Relaxed structures from a DFT study of SF4 adsorbed on bare NiSi(010), in the setting Pnma, whose b is the shortest axis

They can include metastable forms and reference structures, such as a clean host or a free molecule. Learned potentials proposed many of the starting structures, and made any amorphous part.

A slab (F4Ni40SSi40), relaxed in r2SCAN+rVV10 with the first 32 atoms held:
85
Lattice="10.1792 0 0 0 11.0949 0 0 0 28" pbc="T T F"
Si 4.181 0.468 5
Si 9.271 0.468 5
Si 1.636 2.305 5
Si 6.726 2.305 5
Ni 5.048 3.819 5
Ni 10.138 3.819 5
Ni 2.503 4.502 5
Ni 7.593 4.502 5
Si 4.181 6.016 5
Si 9.271 6.016 5
Si 1.636 7.853 5
Si 6.726 7.853 5
Ni 5.048 9.367 5
Ni 10.138 9.367 5
Ni 2.503 10.049 5
Ni 7.593 10.049 5
Ni 2.586 1.046 6.674
Ni 7.676 1.046 6.674
Ni 0.041 1.728 6.674
Ni 5.131 1.728 6.674
Si 3.453 3.242 6.674
Si 8.543 3.242 6.674
Si 0.908 5.079 6.674
Si 5.998 5.079 6.674
Ni 2.586 6.593 6.674
Ni 7.676 6.593 6.674
Ni 0.041 7.276 6.674
Ni 5.131 7.276 6.674
Si 3.453 8.79 6.674
Si 8.543 8.79 6.674
Si 0.908 10.627 6.674
Si 5.998 10.627 6.674
Si 4.169 5.835 8.187
Si 9.264 5.816 8.173
Si 1.642 8.041 8.179
Si 6.719 8.032 8.177
Si 4.172 0.582 8.435
Si 9.251 0.557 8.388
Si 1.627 2.201 8.408
Si 6.722 2.197 8.428
Ni 5.038 3.715 8.37
Ni 10.116 3.712 8.361
Ni 2.458 4.385 8.391
Ni 7.564 4.376 8.402
Ni 5.011 9.477 8.362
Ni 10.104 9.482 8.372
Ni 2.483 10.161 8.386
Ni 7.57 10.151 8.373
Ni 0.034 7.255 9.549
Ni 2.557 6.608 9.599
Ni 7.673 6.613 9.589
Ni 5.125 7.257 9.599
Si 5.969 5.17 9.904
Si 3.417 8.698 9.904
Si 8.512 8.7 9.892
Si 0.817 5.152 9.956
Ni 7.675 1.1 10.228
Ni 0.004 1.667 10.156
Si 3.545 3.311 10.178
Si 8.617 3.317 10.24
Si 0.913 10.558 10.205
Si 6.066 10.57 10.176
Ni 2.533 1.102 10.252
Ni 5.119 1.674 10.269
Si 1.551 2.834 11.484
Ni 2.495 4.947 11.461
Ni 7.562 4.94 11.485
Si 9.318 6.5 11.51
Ni 5.029 8.929 11.477
Ni 10.091 8.888 11.485
Si 4.136 0.011 11.597
Ni 5 4.213 11.611
Si 4.281 6.44 11.58
Si 1.735 7.446 11.572
Si 6.813 7.429 11.583
Ni 2.433 9.678 11.595
Ni 7.537 9.655 11.597
Si 9.223 0.055 11.715
Si 6.675 2.688 11.725
Ni 10.069 4.287 11.864
F 9.604 0.69 13.146
F 6.93 2.076 13.19
S 9.485 3.814 13.827
F 9.318 5.214 14.612
F 0.603 3.366 14.687

A slab (F4Ni40SSi40), relaxed in r2SCAN+rVV10 with the first 32 atoms held:
85
Lattice="10.1792 0 0 0 11.0949 0 0 0 28" pbc="T T F"
Si 4.181 0.468 5
Si 9.271 0.468 5
Si 1.636 2.305 5
Si 6.726 2.305 5
Ni 5.048 3.819 5
Ni 10.138 3.819 5
Ni 2.503 4.502 5
Ni 7.593 4.502 5
Si 4.181 6.016 5
Si 9.271 6.016 5
Si 1.636 7.853 5
Si 6.726 7.853 5
Ni 5.048 9.367 5
Ni 10.138 9.367 5
Ni 2.503 10.049 5
Ni 7.593 10.049 5
Ni 2.586 1.046 6.674
Ni 7.676 1.046 6.674
Ni 0.041 1.728 6.674
Ni 5.131 1.728 6.674
Si 3.453 3.242 6.674
Si 8.543 3.242 6.674
Si 0.908 5.079 6.674
Si 5.998 5.079 6.674
Ni 2.586 6.593 6.674
Ni 7.676 6.593 6.674
Ni 0.041 7.276 6.674
Ni 5.131 7.276 6.674
Si 3.453 8.79 6.674
Si 8.543 8.79 6.674
Si 0.908 10.627 6.674
Si 5.998 10.627 6.674
Si 4.184 5.826 8.176
Si 9.266 5.843 8.185
Si 1.628 8.043 8.17
Si 6.715 8.038 8.188
Si 4.17 0.566 8.402
Si 9.265 0.584 8.446
Si 1.621 2.195 8.423
Si 6.717 2.199 8.42
Ni 5.029 3.712 8.381
Ni 10.12 3.714 8.376
Ni 2.469 4.38 8.378
Ni 7.559 4.393 8.367
Ni 5.001 9.484 8.39
Ni 10.103 9.479 8.366
Ni 2.489 10.154 8.354
Ni 7.571 10.159 8.389
Ni 2.581 6.617 9.55
Ni 7.668 6.617 9.606
Ni 0.035 7.265 9.605
Ni 5.106 7.261 9.591
Si 0.879 5.17 9.889
Si 5.959 5.18 9.905
Si 3.378 8.722 9.944
Si 8.507 8.709 9.909
Ni 2.583 1.095 10.221
Ni 5.084 1.676 10.191
Si 3.461 3.295 10.202
Si 8.614 3.296 10.176
Si 1.014 10.542 10.161
Si 5.988 10.567 10.206
Ni 7.627 1.091 10.252
Ni 0.043 1.662 10.304
Ni 7.576 4.941 11.472
Ni 2.458 4.975 11.473
Si 1.716 7.381 11.52
Ni 4.992 8.907 11.495
Ni 10.132 8.936 11.476
Si 9.229 0.006 11.586
Si 6.661 2.789 11.554
Ni 4.964 4.212 11.597
Ni 10.087 4.203 11.591
Si 4.268 6.443 11.57
Si 9.367 6.422 11.578
Si 6.808 7.458 11.569
Ni 7.516 9.69 11.595
Si 1.608 2.726 11.743
Si 4.129 0.029 11.761
Ni 2.417 9.635 11.8
F 4.543 0.687 13.162
F 1.974 2.176 13.21
S 1.396 10.363 13.486
F 0.678 9.158 14.303
F 2.384 10.668 14.74

A slab (F4Ni40SSi40), relaxed in rev-vdW-DF2 with the first 32 atoms held:
85
Lattice="10.2708 0 0 0 11.1947 0 0 0 28.252" pbc="T T F"
Si 4.219 0.472 5.045
Si 9.354 0.472 5.045
Si 1.651 2.326 5.045
Si 6.787 2.326 5.045
Ni 5.093 3.853 5.045
Ni 10.229 3.853 5.045
Ni 2.526 4.543 5.045
Ni 7.661 4.543 5.045
Si 4.219 6.07 5.045
Si 9.354 6.07 5.045
Si 1.651 7.924 5.045
Si 6.787 7.924 5.045
Ni 5.093 9.451 5.045
Ni 10.229 9.451 5.045
Ni 2.526 10.139 5.045
Ni 7.661 10.139 5.045
Ni 2.609 1.055 6.734
Ni 7.745 1.055 6.734
Ni 0.041 1.744 6.734
Ni 5.177 1.744 6.734
Si 3.484 3.271 6.734
Si 8.62 3.271 6.734
Si 0.916 5.125 6.734
Si 6.052 5.125 6.734
Ni 2.609 6.652 6.734
Ni 7.745 6.652 6.734
Ni 0.041 7.341 6.734
Ni 5.177 7.341 6.734
Si 3.484 8.869 6.734
Si 8.62 8.869 6.734
Si 0.916 10.723 6.734
Si 6.052 10.723 6.734
Si 9.338 5.994 8.342
Si 6.755 7.983 8.35
Si 4.2 0.511 8.444
Si 9.325 0.508 8.439
Si 1.64 2.289 8.438
Ni 5.084 3.813 8.406
Ni 10.218 3.814 8.401
Ni 7.64 4.499 8.415
Si 4.197 6.013 8.368
Si 1.647 7.989 8.357
Ni 5.071 9.491 8.422
Ni 10.211 9.489 8.421
Ni 2.514 10.177 8.424
Ni 7.643 10.18 8.418
Si 6.783 2.278 8.46
Ni 2.498 4.498 8.45
Ni 7.729 6.665 9.924
Ni 0.029 7.317 9.91
Si 6.03 5.156 10.044
Ni 2.585 6.665 9.968
Ni 5.17 7.322 9.977
Si 8.594 8.824 10.029
Ni 0.045 1.72 10.142
Si 0.86 5.143 10.095
Si 3.479 8.836 10.076
Ni 2.598 1.08 10.19
Ni 5.18 1.713 10.181
Si 3.532 3.278 10.152
Si 8.685 3.324 10.163
Si 0.927 10.706 10.164
Si 6.107 10.71 10.155
Ni 7.757 1.113 10.255
Ni 2.497 4.663 11.589
Ni 7.616 4.726 11.606
Ni 5.101 9.312 11.617
Ni 10.165 9.271 11.582
Si 4.222 0.235 11.705
Si 1.625 2.555 11.719
Si 6.777 2.584 11.73
Ni 5.043 3.998 11.679
Si 4.237 6.157 11.735
Si 9.352 6.256 11.722
Si 1.668 7.834 11.725
Si 6.863 7.824 11.744
Ni 2.472 10.003 11.677
Ni 7.644 10.001 11.669
Si 9.387 0.27 11.782
Ni 10.142 4.051 11.787
F 9.592 2.95 13.424
S 0.448 1.421 13.534
F 1.45 0.091 13.771
F 9.697 0.892 14.725
F 1.26 2.223 14.746

A slab (F4Ni40SSi40), relaxed in vdW-DF2 with the first 32 atoms held:
85
Lattice="10.5823 0 0 0 11.5342 0 0 0 29.1088" pbc="T T F"
Si 4.347 0.486 5.198
Si 9.638 0.486 5.198
Si 1.701 2.396 5.198
Si 6.992 2.396 5.198
Ni 5.248 3.97 5.198
Ni 10.54 3.97 5.198
Ni 2.602 4.68 5.198
Ni 7.894 4.68 5.198
Si 4.347 6.254 5.198
Si 9.638 6.254 5.198
Si 1.701 8.164 5.198
Si 6.992 8.164 5.198
Ni 5.248 9.738 5.198
Ni 10.54 9.738 5.198
Ni 2.602 10.447 5.198
Ni 7.894 10.447 5.198
Ni 2.688 1.087 6.938
Ni 7.98 1.087 6.938
Ni 0.043 1.796 6.938
Ni 5.334 1.796 6.938
Si 3.59 3.37 6.938
Si 8.881 3.37 6.938
Si 0.944 5.28 6.938
Si 6.236 5.28 6.938
Ni 2.688 6.854 6.938
Ni 7.98 6.854 6.938
Ni 0.043 7.564 6.938
Ni 5.334 7.564 6.938
Si 3.59 9.138 6.938
Si 8.881 9.138 6.938
Si 0.944 11.048 6.938
Si 6.236 11.048 6.938
Si 4.314 0.477 8.65
Ni 5.258 3.979 8.645
Ni 10.544 3.981 8.648
Si 4.301 6.214 8.634
Si 9.605 6.202 8.616
Si 1.676 8.203 8.634
Si 6.945 8.202 8.617
Si 9.6 0.484 8.658
Si 1.666 2.402 8.652
Si 6.986 2.398 8.671
Ni 2.594 4.629 8.701
Ni 7.896 4.636 8.664
Ni 5.247 9.781 8.666
Ni 10.544 9.782 8.678
Ni 2.609 10.43 8.663
Ni 7.895 10.44 8.658
Ni 7.931 6.895 10.299
Ni 0 7.514 10.287
Ni 5.298 7.512 10.337
Si 8.856 9.068 10.339
Ni 2.675 1.138 10.406
Ni 0.037 1.748 10.4
Ni 5.332 1.747 10.383
Si 3.651 3.325 10.404
Si 8.961 3.372 10.426
Si 0.896 5.317 10.417
Si 6.23 5.33 10.352
Ni 2.636 6.893 10.355
Si 3.603 9.081 10.383
Si 0.973 11.095 10.422
Si 6.291 11.1 10.41
Ni 7.98 1.176 10.493
Ni 10.484 9.679 11.827
Ni 5.226 4.043 11.935
Ni 2.594 4.7 11.862
Ni 7.85 4.734 11.88
Ni 5.256 9.724 11.887
Ni 2.59 10.382 11.926
Ni 7.878 10.369 11.925
Si 4.351 0.325 12.036
Si 1.691 2.598 12.015
Si 9.571 6.285 12.049
Si 1.673 8.242 12.045
Si 9.641 0.311 12.093
Si 6.965 2.583 12.08
Ni 10.469 4.12 12.09
Si 4.338 6.189 12.063
Si 7.001 8.22 12.075
F 9.873 3.103 13.767
S 0.451 1.448 13.938
F 1.454 0.071 14.154
F 9.973 0.938 15.171
F 1.304 2.266 15.19

A slab (F4Ni40SSi40), relaxed in rev-vdW-DF2 with the first 32 atoms held:
85
Lattice="10.2708 0 0 0 11.1947 0 0 0 28.252" pbc="T T F"
Si 4.219 0.472 5.045
Si 9.354 0.472 5.045
Si 1.651 2.326 5.045
Si 6.787 2.326 5.045
Ni 5.093 3.853 5.045
Ni 10.229 3.853 5.045
Ni 2.526 4.543 5.045
Ni 7.661 4.543 5.045
Si 4.219 6.07 5.045
Si 9.354 6.07 5.045
Si 1.651 7.924 5.045
Si 6.787 7.924 5.045
Ni 5.093 9.451 5.045
Ni 10.229 9.451 5.045
Ni 2.526 10.139 5.045
Ni 7.661 10.139 5.045
Ni 2.609 1.055 6.734
Ni 7.745 1.055 6.734
Ni 0.041 1.744 6.734
Ni 5.177 1.744 6.734
Si 3.484 3.271 6.734
Si 8.62 3.271 6.734
Si 0.916 5.125 6.734
Si 6.052 5.125 6.734
Ni 2.609 6.652 6.734
Ni 7.745 6.652 6.734
Ni 0.041 7.341 6.734
Ni 5.177 7.341 6.734
Si 3.484 8.869 6.734
Si 8.62 8.869 6.734
Si 0.916 10.723 6.734
Si 6.052 10.723 6.734
Si 4.213 5.89 8.256
Si 9.339 5.912 8.268
Si 1.631 8.102 8.251
Si 6.766 8.097 8.27
Ni 5.072 3.753 8.448
Ni 10.207 3.755 8.446
Ni 2.492 4.418 8.448
Ni 7.627 4.436 8.434
Ni 10.194 9.564 8.437
Ni 2.508 10.237 8.426
Si 4.191 0.57 8.472
Si 9.334 0.589 8.518
Si 1.62 2.215 8.495
Si 6.763 2.22 8.49
Ni 5.046 9.569 8.461
Ni 7.636 10.244 8.454
Ni 2.603 6.679 9.651
Ni 7.735 6.685 9.719
Ni 0.033 7.326 9.717
Ni 5.15 7.32 9.699
Si 0.898 5.21 9.966
Si 6.026 5.217 9.986
Si 3.421 8.806 10.026
Si 8.594 8.8 9.99
Si 1.021 10.642 10.243
Ni 2.604 1.109 10.306
Ni 7.695 1.101 10.328
Ni 5.128 1.692 10.266
Si 3.499 3.332 10.285
Si 8.684 3.325 10.252
Si 6.05 10.66 10.284
Ni 0.041 1.68 10.383
Ni 2.481 5.015 11.582
Ni 7.644 4.958 11.58
Si 1.737 7.473 11.633
Ni 5.04 9.002 11.602
Ni 10.226 9.045 11.576
Si 9.31 0.036 11.709
Si 6.719 2.784 11.675
Ni 5.019 4.235 11.69
Ni 10.178 4.225 11.674
Si 9.455 6.445 11.702
Si 4.323 6.474 11.697
Si 6.887 7.562 11.697
Ni 7.592 9.799 11.689
Si 4.168 0.045 11.848
Si 1.614 2.745 11.834
Ni 2.446 9.737 11.895
F 4.602 0.705 13.262
F 1.969 2.193 13.321
S 1.399 10.451 13.597
F 0.683 9.206 14.411
F 2.402 10.749 14.876

A slab (F4Ni40SSi40), relaxed in vdW-DF2 with the first 32 atoms held:
85
Lattice="10.5823 0 0 0 11.5342 0 0 0 29.1088" pbc="T T F"
Si 4.347 0.486 5.198
Si 9.638 0.486 5.198
Si 1.701 2.396 5.198
Si 6.992 2.396 5.198
Ni 5.248 3.97 5.198
Ni 10.54 3.97 5.198
Ni 2.602 4.68 5.198
Ni 7.894 4.68 5.198
Si 4.347 6.254 5.198
Si 9.638 6.254 5.198
Si 1.701 8.164 5.198
Si 6.992 8.164 5.198
Ni 5.248 9.738 5.198
Ni 10.54 9.738 5.198
Ni 2.602 10.447 5.198
Ni 7.894 10.447 5.198
Ni 2.688 1.087 6.938
Ni 7.98 1.087 6.938
Ni 0.043 1.796 6.938
Ni 5.334 1.796 6.938
Si 3.59 3.37 6.938
Si 8.881 3.37 6.938
Si 0.944 5.28 6.938
Si 6.236 5.28 6.938
Ni 2.688 6.854 6.938
Ni 7.98 6.854 6.938
Ni 0.043 7.564 6.938
Ni 5.334 7.564 6.938
Si 3.59 9.138 6.938
Si 8.881 9.138 6.938
Si 0.944 11.048 6.938
Si 6.236 11.048 6.938
Si 4.305 0.483 8.645
Si 6.962 2.396 8.649
Si 4.334 6.192 8.61
Si 9.594 6.209 8.604
Si 1.667 8.238 8.59
Si 6.947 8.226 8.621
Si 9.63 0.496 8.687
Si 1.668 2.373 8.678
Ni 5.257 3.977 8.653
Ni 10.545 3.965 8.659
Ni 2.608 4.607 8.697
Ni 7.894 4.631 8.662
Ni 5.234 9.8 8.713
Ni 10.545 9.798 8.676
Ni 2.604 10.448 8.657
Ni 7.901 10.451 8.65
Ni 2.659 6.884 10.2
Si 0.92 5.37 10.303
Si 6.249 5.359 10.348
Ni 7.949 6.924 10.303
Ni 5.286 7.522 10.312
Ni 10.575 7.542 10.262
Si 8.884 9.107 10.349
Ni 7.957 1.128 10.404
Ni 5.304 1.734 10.378
Si 3.629 3.314 10.45
Si 8.935 3.304 10.402
Si 3.528 9.084 10.4
Si 6.261 11.101 10.444
Ni 2.689 1.142 10.493
Ni 0.056 1.705 10.532
Si 1.064 11.04 10.468
Ni 7.909 4.731 11.843
Ni 2.553 4.768 11.809
Ni 5.208 9.672 11.835
Ni 5.238 4.073 11.899
Ni 10.501 4.103 11.875
Ni 10.535 9.673 11.888
Ni 7.857 10.362 11.931
Si 6.984 2.614 11.99
Si 4.329 6.209 12.04
Si 1.66 8.057 11.978
Si 6.975 8.217 12.042
Si 4.297 0.25 12.107
Si 9.585 0.283 12.072
Si 1.653 2.627 12.112
Si 9.646 6.246 12.067
Ni 2.554 10.23 12.249
F 4.674 1.019 13.506
F 1.889 2.003 13.618
S 1.782 10.747 14.232
F 1.245 9.299 14.903
F 3.044 10.886 15.344
